Relaxed structures from a DFT study of the reaction Si-H + NH3 → Si-NH2 + H2 of one molecule with one Si-H bond in hydrogenated amorphous silicon carbide (SiC:H) with 42% H (modelled as Si40C44H60)

They can include metastable forms, forms that only their symmetry keeps from distorting, and reference structures, such as a clean host or a free molecule. Many lattices were held, and may come from another functional. Learned potentials proposed many of the starting structures, and made any amorphous part.

A cell of the film with the gas or its products, at a minimum along the reaction's path (44 C, 63 H, 1 N and 40 Si atoms), relaxed in r2SCAN+rVV10:
148
Lattice="11.5108 0.0147 0.3365 0.017 11.3964 0.351 0.337 0.3487 11.2962" pbc="T T T"
C 2.791 0.834 0.332
H 0.606 6.528 0.296
H 7.344 1.302 0.408
H 2.912 4.388 0.416
Si 1.031 1.521 0.485
C 3.873 3.869 0.517
H 10.132 3.878 0.485
H 6.521 8.135 0.563
H 8.877 6.218 0.677
C 11.068 0.385 1.049
C 7.947 0.554 0.969
Si 10.275 8.125 1.004
H 5.275 10.211 1.14
Si 9.524 1.54 1.278
H 6.856 5.42 1.48
H 4.112 3.805 1.583
C 9.381 6.615 1.567
H 10.142 5.867 1.839
Si 1.605 8.973 1.763
Si 3.481 0.088 1.949
C 0.964 2.586 2.035
H 1.696 3.405 2.07
C 5.178 10.568 2.172
Si 6.651 0.221 2.33
H 1.842 5.76 2.279
H 4.633 6.753 2.314
H 6.628 8.491 2.419
H 6.128 1.611 2.539
H 11.487 3.057 2.504
H 7.709 4.321 2.547
C 7.11 5.242 2.535
C 11.16 8.96 2.486
H 9.562 2.051 2.68
Si 2.241 7.106 2.77
H 8.209 9.049 2.816
Si 10.952 10.743 2.912
Si 8.23 6.696 2.998
C 2.689 9.928 2.978
H 3.694 2.33 3.104
H 6.179 5.042 3.06
C 4.116 7.262 3.143
C 7.408 8.374 3.178
Si 4.359 9.177 3.249
C 3.277 1.337 3.31
H 9.571 10.92 3.41
Si 1.426 1.534 3.582
H 11.341 5.033 3.895
C 0.571 11.234 4.062
H 3.773 0.96 4.212
C 1.163 7.781 4.252
Si 10.808 8.153 4.269
H 4.053 4.871 4.352
H 1.821 5.137 4.378
C 7.229 11.079 4.402
C 9.318 6.712 4.526
Si 1.737 9.759 4.546
H 8.264 11.392 4.541
H 6.606 0.296 4.735
H 0.553 3.487 4.674
Si 4.454 6.267 4.733
H 8.477 3.797 4.788
Si 6.86 9.273 4.765
H 6.405 4.872 4.979
Si 10.393 5.311 5.015
C 5.01 9.334 4.984
H 9.725 0.5 5.123
C 1.161 2.679 5.092
H 9.927 2.831 5.065
H 5.751 2.635 5.157
H 2.154 3.138 5.221
Si 1.534 6.271 5.282
C 9.409 3.747 5.367
C 6.209 5.851 5.427
H 4.733 8.375 5.452
H 4.43 0.436 5.832
H 6.138 2.485 5.778
C 10.533 9.23 5.838
Si 10.947 11.11 5.811
Si 7.912 6.653 5.875
C 3.149 6.694 6.115
C 7.503 8.399 6.323
C 2.452 9.891 6.425
Si 4.331 10.361 6.382
H 5.894 5.583 6.45
C 11.425 5.98 6.495
H 8.214 11.557 6.565
Si 0.53 2.209 6.813
H 3.431 5.999 6.916
Si 9.008 9.225 6.955
C 11.49 0.419 7.11
Si 11.335 7.86 7.062
Si 2.28 8.127 7.07
Si 9.084 3.826 7.196
C 8.358 5.595 7.457
H 5.3 7.267 7.54
C 8.424 10.983 7.471
H 8.028 2.881 7.664
H 7.345 5.299 7.79
Si 6.303 8.332 7.765
H 2.383 4.645 7.875
C 5.443 9.978 7.888
Si 1.463 10.839 7.897
H 3.721 0.441 7.969
H 6.356 1.151 7.993
C 10.725 3.384 8.036
Si 11.534 5.058 8.1
C 9.925 8.144 8.292
N 1.625 5.069 8.393
C 2.777 0.348 8.52
H 4.558 2.579 8.458
Si 6.839 11.135 8.464
Si 9.925 11.47 8.464
Si 2.146 2.119 8.613
Si 8.769 6.799 8.848
H 4.816 9.965 8.788
C 2.755 7.99 8.866
H 3.835 4.071 9.043
H 3.772 8.362 9.015
C 3.771 2.979 9.111
H 2.769 6.916 9.08
H 10.845 5.805 9.169
C 7.22 7.756 9.314
H 1.716 4.837 9.379
Si 10.344 9.5 9.496
C 0.578 10.124 9.46
C 9.883 0.947 9.726
Si 10.628 2.667 9.807
H 6.532 7.037 9.792
C 0.876 2.105 9.96
H 9.105 6.068 10.099
Si 1.64 8.777 10.136
C 7.188 10.745 10.244
Si 11.53 0.37 10.464
H 11.441 7.038 10.502
H 4.735 11.045 10.495
Si 7.625 8.979 10.683
Si 3.288 11.24 10.651
H 6.339 11.132 10.809
Si 4.222 2.567 10.92
C 0.457 7.61 10.932
H 5.627 2.055 10.958
Si 8.741 11.292 11.101
C 9.43 9.461 11.158
H 8.851 3.733 11.256
H 4.974 4.85 11.341
C 9.889 3.39 11.372
C 2.699 9.618 11.376
H 3.627 9.035 11.527

A cell of the film after the reaction, with the volatile product taken out (44 C, 61 H, 1 N and 40 Si atoms), relaxed in r2SCAN+rVV10:
146
Lattice="11.5108 0.0147 0.3365 0.017 11.3964 0.351 0.337 0.3487 11.2962" pbc="T T T"
C 2.791 0.834 0.332
H 0.607 6.528 0.296
H 7.343 1.301 0.407
H 2.911 4.389 0.416
Si 1.03 1.52 0.485
C 3.872 3.869 0.518
H 10.131 3.878 0.484
H 6.521 8.135 0.563
H 8.877 6.219 0.677
C 11.067 0.384 1.049
C 7.947 0.553 0.968
Si 10.276 8.125 1.004
H 5.275 10.211 1.14
Si 9.524 1.539 1.278
H 6.85 5.432 1.479
H 4.111 3.805 1.584
C 9.382 6.616 1.567
H 10.142 5.867 1.84
Si 1.605 8.973 1.763
Si 3.481 0.089 1.949
C 0.963 2.586 2.035
H 1.695 3.405 2.07
C 5.178 10.569 2.172
Si 6.65 0.223 2.33
H 1.843 5.76 2.28
H 4.633 6.754 2.314
H 6.631 8.497 2.419
H 6.128 1.613 2.536
H 11.486 3.057 2.504
H 7.705 4.328 2.539
C 7.106 5.249 2.533
C 11.16 8.959 2.486
H 9.562 2.051 2.679
Si 2.242 7.107 2.77
H 8.212 9.054 2.816
Si 10.952 10.742 2.912
Si 8.231 6.7 2.998
C 2.69 9.927 2.977
H 3.694 2.329 3.106
H 6.177 5.048 3.059
C 4.117 7.262 3.144
C 7.411 8.379 3.178
Si 4.359 9.178 3.25
C 3.275 1.337 3.31
H 9.571 10.919 3.41
Si 1.426 1.534 3.582
H 11.342 5.033 3.895
C 0.57 11.233 4.062
H 3.771 0.959 4.212
H 4.046 4.87 4.349
C 1.164 7.782 4.252
Si 10.809 8.152 4.27
H 1.82 5.138 4.378
C 7.228 11.084 4.404
C 9.317 6.71 4.527
Si 1.738 9.76 4.546
H 8.265 11.395 4.54
H 6.607 0.304 4.736
H 0.552 3.486 4.674
Si 4.452 6.264 4.732
H 8.479 3.797 4.786
Si 6.861 9.275 4.765
H 6.397 4.854 4.986
Si 10.394 5.311 5.015
C 5.011 9.336 4.984
H 9.725 0.499 5.124
C 1.161 2.679 5.092
H 9.928 2.83 5.066
H 2.153 3.138 5.221
Si 1.534 6.271 5.282
C 9.41 3.746 5.367
C 6.206 5.838 5.431
H 4.734 8.377 5.452
H 4.444 0.441 5.831
C 10.532 9.229 5.837
Si 10.947 11.108 5.812
Si 7.911 6.648 5.875
C 3.15 6.694 6.115
C 7.501 8.396 6.322
C 2.454 9.894 6.425
Si 4.334 10.364 6.382
H 5.891 5.582 6.456
C 11.425 5.98 6.495
H 8.216 11.554 6.566
Si 0.53 2.208 6.813
H 3.431 6 6.916
Si 9.008 9.222 6.954
C 11.49 0.418 7.11
Si 11.336 7.86 7.062
Si 2.282 8.128 7.069
Si 9.083 3.824 7.196
C 8.358 5.593 7.459
H 5.299 7.266 7.541
C 8.425 10.979 7.471
H 8.028 2.878 7.662
H 7.346 5.297 7.794
Si 6.302 8.331 7.765
H 2.387 4.648 7.876
C 5.443 9.978 7.888
Si 1.463 10.839 7.898
H 3.721 0.44 7.971
H 6.358 1.151 7.985
C 10.725 3.383 8.036
Si 11.534 5.057 8.1
C 9.926 8.143 8.292
N 1.625 5.066 8.393
C 2.777 0.348 8.521
H 4.558 2.579 8.459
Si 6.84 11.136 8.462
Si 9.925 11.468 8.464
Si 2.145 2.119 8.613
Si 8.77 6.798 8.848
H 4.817 9.966 8.788
C 2.755 7.99 8.866
H 3.833 4.071 9.044
H 3.773 8.361 9.016
C 3.77 2.979 9.111
H 2.769 6.916 9.08
H 10.847 5.803 9.17
C 7.22 7.755 9.314
H 1.719 4.842 9.38
Si 10.344 9.498 9.496
C 0.578 10.124 9.46
C 9.883 0.946 9.726
Si 10.627 2.666 9.807
H 6.533 7.037 9.792
C 0.875 2.105 9.96
H 9.106 6.068 10.1
Si 1.641 8.777 10.136
C 7.188 10.745 10.243
Si 11.53 0.369 10.464
H 11.442 7.038 10.502
H 4.735 11.046 10.495
Si 7.625 8.979 10.682
Si 3.288 11.24 10.651
H 6.339 11.132 10.808
Si 4.221 2.567 10.92
C 0.458 7.61 10.932
H 5.626 2.056 10.959
Si 8.741 11.291 11.1
C 9.43 9.46 11.158
H 8.85 3.732 11.256
H 4.973 4.85 11.342
C 9.888 3.389 11.371
C 2.699 9.618 11.376
H 3.628 9.035 11.527

A cell of the film with the gas or its products, at a minimum along the reaction's path (44 C, 63 H, 1 N and 40 Si atoms), relaxed in r2SCAN+rVV10:
148
Lattice="11.5108 0.0147 0.3365 0.017 11.3964 0.351 0.337 0.3487 11.2962" pbc="T T T"
H 5.229 4.019 0.293
H 3.4 5.992 0.291
C 2.815 0.731 0.378
H 5.014 6.185 0.387
H 0.609 6.455 0.373
H 7.347 1.209 0.481
Si 1.055 1.426 0.535
H 10.142 3.79 0.55
H 6.605 8.014 0.643
H 8.861 6.166 0.713
C 4.536 3.358 0.823
C 7.961 0.461 1.033
C 11.082 0.297 1.107
Si 10.282 8.05 1.068
H 5.298 10.113 1.214
Si 9.54 1.45 1.34
H 3.747 3.971 1.269
H 6.91 5.295 1.523
H 5.099 2.883 1.633
C 9.368 6.542 1.611
Si 1.619 8.891 1.799
H 10.123 5.782 1.866
C 1 2.499 2.082
H 1.746 3.308 2.106
C 5.2 10.481 2.243
H 1.893 5.683 2.297
Si 6.683 0.113 2.409
H 4.663 6.676 2.412
Si 3.518 11.398 2.353
H 11.53 2.989 2.542
H 6.618 8.401 2.493
C 11.171 8.876 2.541
C 7.109 5.155 2.595
H 6.182 1.5 2.657
H 9.581 1.962 2.742
H 7.684 4.221 2.663
Si 2.266 7.034 2.815
H 8.201 8.96 2.879
Si 8.23 6.611 3.048
C 2.705 9.842 3.023
Si 10.964 10.658 2.968
H 6.152 4.993 3.084
H 3.716 2.234 3.195
C 4.128 7.178 3.229
C 7.405 8.281 3.244
Si 4.371 9.093 3.318
C 3.293 1.239 3.377
H 9.584 10.835 3.466
Si 1.445 1.45 3.639
H 11.345 4.94 3.914
C 0.582 11.152 4.116
H 3.778 0.842 4.276
C 1.177 7.706 4.289
Si 10.818 8.071 4.309
H 4.054 4.774 4.412
H 1.833 5.056 4.4
C 7.255 10.966 4.479
C 9.325 6.618 4.567
Si 1.752 9.681 4.591
H 8.295 11.262 4.616
H 0.567 3.4 4.735
H 6.642 0.199 4.808
Si 4.455 6.164 4.81
Si 6.866 9.167 4.84
H 8.497 3.684 4.864
H 6.406 4.757 5.026
Si 10.405 5.219 5.041
H 9.96 2.735 5.124
C 5.019 9.237 5.057
H 9.731 0.417 5.18
C 1.179 2.594 5.153
H 2.169 3.057 5.287
Si 1.543 6.189 5.303
C 9.441 3.65 5.425
C 6.219 5.734 5.486
H 4.74 8.274 5.515
H 4.485 0.325 5.927
Si 7.927 6.546 5.922
C 10.533 9.146 5.869
Si 10.955 11.025 5.862
C 3.139 6.59 6.178
C 7.512 8.284 6.391
H 5.917 5.463 6.512
C 11.432 5.906 6.506
C 2.466 9.808 6.487
Si 4.352 10.249 6.467
H 8.206 11.455 6.63
Si 0.549 2.118 6.875
H 3.36 5.862 6.975
Si 9.021 9.129 7.001
Si 11.347 7.774 7.081
Si 2.258 8.037 7.096
C 11.495 0.335 7.162
Si 9.132 3.753 7.257
C 8.392 5.505 7.498
C 8.425 10.876 7.531
H 8.092 2.793 7.732
H 5.346 7.106 7.664
H 1.679 4.586 7.809
H 7.385 5.216 7.856
Si 6.338 8.195 7.855
H 3.757 0.398 8.024
H 6.336 1.02 8.042
Si 11.735 4.913 8.049
C 5.448 9.828 7.978
Si 1.486 10.775 7.954
C 10.766 3.325 8.114
C 9.97 8.063 8.328
Si 6.838 11.013 8.533
Si 9.928 11.383 8.517
C 2.811 0.307 8.576
H 4.33 3.355 8.627
Si 2.136 2.062 8.687
Si 8.851 6.7 8.876
C 2.652 7.803 8.896
H 4.82 9.802 8.879
H 2.54 6.725 9.089
H 3.705 8.037 9.071
H 11.478 5.759 9.239
C 3.517 3.174 9.345
C 7.307 7.627 9.392
Si 10.37 9.418 9.54
C 0.598 10.047 9.501
H 3.073 4.149 9.597
C 9.882 0.868 9.776
Si 10.64 2.587 9.873
H 6.642 6.894 9.87
C 0.87 2.002 10.023
H 9.332 5.932 10.06
H 4.618 6.417 10.226
Si 1.625 8.682 10.19
C 7.199 10.628 10.311
H 5.523 1.709 10.485
H 11.424 6.95 10.598
H 4.738 10.89 10.552
Si 3.301 11.137 10.699
Si 7.674 8.872 10.751
Si 4.276 2.409 10.918
H 6.338 10.993 10.872
Si 11.548 11.679 10.87
C 0.45 7.531 11.011
N 4.528 6.824 11.157
C 9.466 9.385 11.207
Si 8.749 11.205 11.155
H 8.859 3.644 11.325
C 9.898 3.303 11.438
C 2.688 9.531 11.41
H 3.605 8.925 11.542

A cell of the film with the gas or its products, at a minimum along the reaction's path (44 C, 63 H, 1 N and 40 Si atoms), relaxed in r2SCAN+rVV10:
148
Lattice="11.5108 0.0147 0.3365 0.017 11.3964 0.351 0.337 0.3487 11.2962" pbc="T T T"
C 2.928 0.735 0.3
H 7.46 1.293 0.442
Si 1.161 1.405 0.464
C 4.687 3.475 0.521
H 10.332 3.786 0.511
H 8.476 6.564 0.641
H 6.604 8.16 0.571
H 3.938 4.259 0.664
C 11.18 0.286 1.04
C 8.058 0.52 0.975
Si 10.301 8.077 0.99
H 5.402 10.129 1.158
Si 9.66 1.466 1.293
H 9.79 5.698 1.368
C 9.227 6.633 1.438
H 5.094 3.178 1.492
H 6.856 5.275 1.594
H 1.601 5.039 1.719
Si 1.692 8.87 1.748
H 0.07 6.345 1.949
C 1.122 2.455 2.017
H 1.942 3.177 2.021
N 2.468 5.482 1.99
H 0.183 3.007 2.139
C 5.301 10.508 2.183
Si 6.771 0.159 2.344
Si 3.613 11.403 2.281
H 4.821 6.732 2.368
H 6.746 8.444 2.439
H 3.051 4.803 2.477
C 11.24 8.863 2.478
H 6.25 1.542 2.579
H 7.851 4.226 2.584
C 7.2 5.112 2.623
H 9.723 1.964 2.7
Si 2.459 7.038 2.73
H 11.444 5.812 2.768
H 8.331 8.942 2.888
Si 11.054 10.649 2.905
Si 8.288 6.609 3.018
C 2.797 9.841 2.954
H 3.8 2.237 3.114
H 6.325 4.853 3.213
C 4.293 7.241 3.188
C 7.494 8.296 3.225
C 3.389 1.237 3.31
Si 4.484 9.134 3.271
H 9.675 10.84 3.401
Si 1.539 1.422 3.587
H 11.381 4.729 4.021
C 0.677 11.132 4.057
H 3.901 0.85 4.199
C 1.285 7.709 4.232
H 4.162 4.828 4.336
Si 10.918 8.059 4.256
H 1.872 5.051 4.374
C 7.346 11.01 4.415
C 9.43 6.603 4.506
Si 1.848 9.662 4.532
H 8.387 11.306 4.55
H 6.735 0.244 4.744
H 0.612 3.359 4.655
Si 4.564 6.212 4.766
Si 6.954 9.21 4.794
H 8.483 3.706 4.922
C 5.109 9.298 5.013
H 9.833 0.416 5.105
C 1.255 2.582 5.083
H 6.464 4.753 5.112
Si 10.443 5.183 5.08
H 9.937 2.726 5.152
H 2.229 3.082 5.2
Si 1.619 6.206 5.256
C 9.43 3.642 5.473
C 6.297 5.767 5.492
H 4.823 8.334 5.465
C 10.624 9.142 5.818
Si 11.049 11.019 5.802
H 4.524 0.374 5.884
Si 8.016 6.571 5.885
C 3.226 6.599 6.125
C 7.601 8.316 6.338
C 2.553 9.808 6.44
Si 4.426 10.294 6.419
H 5.987 5.589 6.534
C 11.509 5.922 6.485
H 8.313 11.489 6.55
Si 0.638 2.125 6.813
H 3.458 5.865 6.913
Si 9.109 9.156 6.947
C 11.584 0.344 7.097
Si 11.424 7.785 7.052
Si 2.356 8.038 7.061
Si 9.19 3.779 7.302
C 8.465 5.546 7.484
C 8.518 10.915 7.456
H 5.407 7.181 7.599
Si 0.319 4.918 7.689
H 1.775 4.615 7.787
H 7.451 5.26 7.821
Si 6.415 8.248 7.796
H 6.429 1.083 7.915
H 8.168 2.856 7.877
C 5.538 9.885 7.914
Si 1.568 10.777 7.892
H 3.842 0.39 7.967
C 10.866 3.345 8.074
C 10.033 8.095 8.289
Si 6.926 11.079 8.445
C 2.897 0.293 8.516
H 4.469 3.206 8.456
Si 10.016 11.419 8.451
Si 2.231 2.051 8.613
H 4.919 9.857 8.821
Si 8.901 6.748 8.857
C 2.74 7.782 8.871
H 2.598 6.707 9.054
H 3.801 7.983 9.067
C 3.66 3.121 9.195
H 11.554 5.761 9.223
H 3.303 4.136 9.417
C 7.35 7.687 9.357
C 0.676 10.063 9.442
Si 10.436 9.46 9.484
C 9.982 0.908 9.71
Si 10.756 2.61 9.825
H 6.659 6.977 9.843
C 0.979 2.007 9.963
H 9.387 5.99 10.042
Si 1.685 8.682 10.129
C 7.277 10.726 10.229
H 5.63 1.639 10.402
H 11.408 7.056 10.447
H 4.819 10.827 10.495
Si 3.389 11.121 10.636
Si 7.72 8.967 10.684
Si 4.405 2.395 10.791
H 6.418 11.101 10.785
Si 11.638 11.69 10.804
C 0.454 7.556 10.904
C 9.518 9.46 11.143
Si 8.829 11.276 11.086
H 5.85 4.268 11.242
H 9.019 3.713 11.314
C 10.044 3.328 11.404
C 2.764 9.51 11.353
H 0.947 6.755 11.465
H 3.687 8.917 11.5

A cell of the film after the reaction, with the volatile product taken out (44 C, 61 H, 1 N and 40 Si atoms), relaxed in r2SCAN+rVV10:
146
Lattice="11.5108 0.0147 0.3365 0.017 11.3964 0.351 0.337 0.3487 11.2962" pbc="T T T"
C 2.92 0.752 0.308
H 0.705 6.463 0.281
H 7.453 1.238 0.421
Si 1.147 1.408 0.463
H 10.262 3.795 0.489
C 4.556 3.549 0.572
H 6.647 8.056 0.581
H 3.748 4.269 0.735
H 8.917 6.192 0.665
C 11.174 0.284 1.041
C 8.057 0.485 0.975
Si 10.362 8.062 1.017
H 5.394 10.135 1.155
Si 9.645 1.458 1.281
H 4.988 3.262 1.536
H 6.884 5.382 1.52
C 9.441 6.557 1.557
H 1.225 5.219 1.83
H 10.182 5.78 1.801
Si 1.7 8.912 1.75
C 1.102 2.459 2.013
H 1.913 3.189 1.987
N 2.178 5.528 2
H 0.16 3.006 2.137
C 5.294 10.505 2.183
Si 6.768 0.15 2.344
H 4.759 6.709 2.333
Si 3.613 11.419 2.289
H 6.74 8.449 2.431
H 7.822 4.271 2.499
H 2.643 4.789 2.524
C 11.254 8.882 2.494
H 6.253 1.539 2.563
C 7.198 5.174 2.553
H 9.703 1.966 2.684
Si 2.395 7.072 2.74
H 8.325 8.977 2.852
Si 11.051 10.662 2.914
Si 8.314 6.629 3.005
C 2.797 9.863 2.968
H 3.794 2.256 3.125
H 6.301 4.929 3.115
C 4.245 7.219 3.163
C 7.509 8.312 3.197
C 3.385 1.255 3.315
Si 4.472 9.124 3.263
H 9.673 10.855 3.413
Si 1.533 1.437 3.585
H 11.423 4.942 3.88
C 0.672 11.147 4.066
H 3.889 0.867 4.209
C 1.278 7.722 4.245
H 4.146 4.814 4.328
Si 10.914 8.08 4.268
H 1.904 5.054 4.402
C 7.339 11.007 4.42
C 9.416 6.634 4.519
Si 1.845 9.678 4.542
H 8.377 11.311 4.557
H 6.72 0.235 4.748
H 0.627 3.388 4.664
Si 4.555 6.2 4.745
H 8.574 3.712 4.819
Si 6.96 9.202 4.785
H 6.481 4.762 5.033
Si 10.487 5.234 5.007
C 5.113 9.271 5.002
H 9.825 0.423 5.125
C 1.253 2.595 5.084
H 10.031 2.752 5.078
H 2.236 3.073 5.214
Si 1.633 6.217 5.265
C 9.516 3.668 5.383
C 6.301 5.761 5.448
H 4.835 8.307 5.457
C 10.626 9.153 5.83
Si 11.045 11.027 5.812
H 4.555 0.353 5.873
Si 8.013 6.568 5.873
C 3.241 6.608 6.124
C 7.6 8.309 6.336
C 2.56 9.811 6.441
Si 4.439 10.275 6.413
H 5.99 5.541 6.483
C 11.519 5.925 6.466
H 8.303 11.469 6.572
Si 0.635 2.122 6.813
H 3.474 5.872 6.911
Si 9.108 9.142 6.954
C 11.585 0.338 7.108
Si 11.433 7.783 7.05
Si 2.368 8.041 7.063
Si 9.214 3.768 7.215
C 8.468 5.521 7.451
C 8.516 10.893 7.476
H 5.42 7.149 7.587
H 8.178 2.81 7.702
Si 0.313 4.908 7.667
H 1.768 4.6 7.764
H 7.46 5.225 7.796
Si 6.418 8.223 7.794
C 5.538 9.859 7.919
Si 1.574 10.774 7.897
H 3.842 0.397 7.961
H 6.432 1.049 7.981
C 10.855 3.333 8.056
C 10.039 8.07 8.286
C 2.898 0.301 8.515
H 4.467 3.203 8.467
Si 6.929 11.04 8.475
Si 10.019 11.391 8.462
Si 2.226 2.057 8.613
Si 8.91 6.712 8.835
H 4.906 9.831 8.817
C 2.763 7.782 8.871
H 2.61 6.708 9.053
H 3.827 7.969 9.058
C 3.652 3.13 9.201
H 11.554 5.756 9.199
C 7.36 7.645 9.345
H 3.296 4.149 9.404
C 0.689 10.046 9.446
Si 10.452 9.425 9.492
C 9.976 0.877 9.72
Si 10.737 2.593 9.813
H 6.671 6.929 9.824
C 0.967 2.003 9.957
H 9.392 5.945 10.019
Si 1.721 8.683 10.137
C 7.287 10.656 10.253
H 5.645 1.723 10.484
H 11.499 6.984 10.529
H 4.836 10.89 10.487
Si 3.402 11.149 10.636
Si 7.745 8.897 10.696
Si 4.379 2.44 10.824
H 6.432 11.032 10.814
Si 11.64 11.679 10.807
C 0.527 7.551 10.952
Si 8.839 11.222 11.101
C 9.542 9.398 11.158
H 8.971 3.663 11.278
H 5.68 4.417 11.303
C 10.008 3.312 11.383
C 2.792 9.534 11.356
H 3.717 8.949 11.522

A cell of the film after the reaction, with the volatile product taken out (44 C, 61 H, 1 N and 40 Si atoms), relaxed in r2SCAN+rVV10:
146
Lattice="11.5108 0.0147 0.3365 0.017 11.3964 0.351 0.337 0.3487 11.2962" pbc="T T T"
C 2.924 0.743 0.312
H 0.581 6.445 0.258
H 7.455 1.253 0.435
Si 1.153 1.401 0.466
H 10.269 3.799 0.502
C 4.565 3.514 0.647
H 6.639 8.074 0.581
H 8.939 6.177 0.672
C 11.176 0.285 1.042
C 8.059 0.494 0.981
H 3.753 4.13 1.046
Si 10.348 8.078 1.014
H 1.722 5.45 1.079
H 5.399 10.126 1.157
Si 9.651 1.461 1.288
H 5.171 3.161 1.488
H 6.935 5.359 1.498
C 9.451 6.564 1.562
H 10.215 5.813 1.819
Si 1.712 8.899 1.754
C 1.136 2.456 2.011
H 1.99 3.139 1.972
N 2.005 5.528 2.046
H 0.219 3.046 2.126
C 5.297 10.494 2.185
Si 6.77 0.143 2.348
H 4.737 6.687 2.348
Si 3.618 11.411 2.294
H 6.728 8.431 2.438
C 7.197 5.177 2.549
C 11.26 8.88 2.489
H 6.251 1.528 2.576
H 7.796 4.256 2.553
H 1.679 4.748 2.596
H 9.719 1.968 2.692
Si 2.374 7.041 2.75
H 8.311 8.979 2.841
Si 11.059 10.661 2.915
Si 8.318 6.628 3.006
C 2.8 9.858 2.968
H 3.811 2.245 3.138
H 6.268 4.976 3.076
C 4.234 7.207 3.177
C 7.505 8.307 3.197
C 3.397 1.246 3.323
Si 4.471 9.11 3.266
H 9.68 10.847 3.413
Si 1.545 1.435 3.589
H 11.399 4.909 3.893
C 0.678 11.149 4.068
H 3.9 0.848 4.213
C 1.276 7.727 4.24
Si 10.913 8.077 4.263
H 4.145 4.802 4.358
H 1.928 5.076 4.385
C 7.343 11.001 4.422
C 9.415 6.632 4.524
Si 1.848 9.679 4.54
H 8.383 11.3 4.557
H 0.612 3.378 4.662
H 6.729 0.231 4.751
H 8.554 3.713 4.845
Si 4.553 6.189 4.753
Si 6.959 9.197 4.786
H 6.494 4.771 5.001
Si 10.477 5.226 5.017
C 5.112 9.268 5.004
H 9.829 0.423 5.123
C 1.255 2.599 5.084
H 10.01 2.748 5.094
H 2.231 3.093 5.207
Si 1.633 6.226 5.264
C 9.498 3.665 5.403
C 6.308 5.755 5.447
H 4.836 8.304 5.462
C 10.627 9.153 5.828
Si 11.048 11.028 5.811
H 4.557 0.353 5.875
Si 8.013 6.568 5.879
C 3.237 6.608 6.131
C 7.602 8.31 6.338
C 2.56 9.814 6.443
Si 4.439 10.275 6.413
H 5.999 5.5 6.475
C 11.522 5.924 6.465
H 8.305 11.475 6.57
Si 0.639 2.129 6.815
H 3.46 5.872 6.92
Si 11.431 7.787 7.05
Si 9.109 9.147 6.953
C 11.587 0.346 7.107
Si 2.368 8.045 7.065
Si 9.21 3.772 7.235
C 8.47 5.528 7.462
C 8.517 10.899 7.474
H 5.425 7.147 7.586
H 8.178 2.82 7.739
Si 0.313 4.915 7.672
H 1.768 4.612 7.78
H 7.461 5.234 7.808
Si 6.419 8.226 7.794
C 5.538 9.861 7.919
Si 1.576 10.782 7.898
H 3.845 0.401 7.962
H 6.427 1.054 7.967
C 10.86 3.339 8.063
C 10.04 8.079 8.288
C 2.902 0.308 8.517
H 4.461 3.245 8.504
Si 6.927 11.047 8.47
Si 10.018 11.401 8.462
Si 2.23 2.063 8.62
Si 8.91 6.723 8.842
H 4.907 9.833 8.818
C 2.76 7.785 8.873
H 2.603 6.71 9.048
H 3.825 7.97 9.059
C 3.641 3.149 9.23
H 11.545 5.765 9.201
C 7.359 7.657 9.348
H 3.264 4.161 9.436
C 0.689 10.056 9.446
Si 10.449 9.437 9.492
C 9.977 0.886 9.72
Si 10.742 2.6 9.82
H 6.672 6.939 9.83
C 0.97 2.005 9.963
H 9.393 5.962 10.029
Si 1.717 8.691 10.136
C 7.283 10.674 10.25
H 5.643 1.746 10.479
H 11.45 7.05 10.473
H 4.838 10.884 10.486
Si 3.405 11.148 10.637
Si 7.738 8.914 10.696
Si 4.374 2.446 10.845
H 6.427 11.053 10.81
Si 11.639 11.684 10.808
C 0.491 7.573 10.919
Si 8.834 11.238 11.1
C 9.533 9.416 11.158
H 8.978 3.67 11.288
H 5.541 4.516 11.333
C 10.014 3.318 11.391
C 2.795 9.53 11.356
H 3.722 8.946 11.511
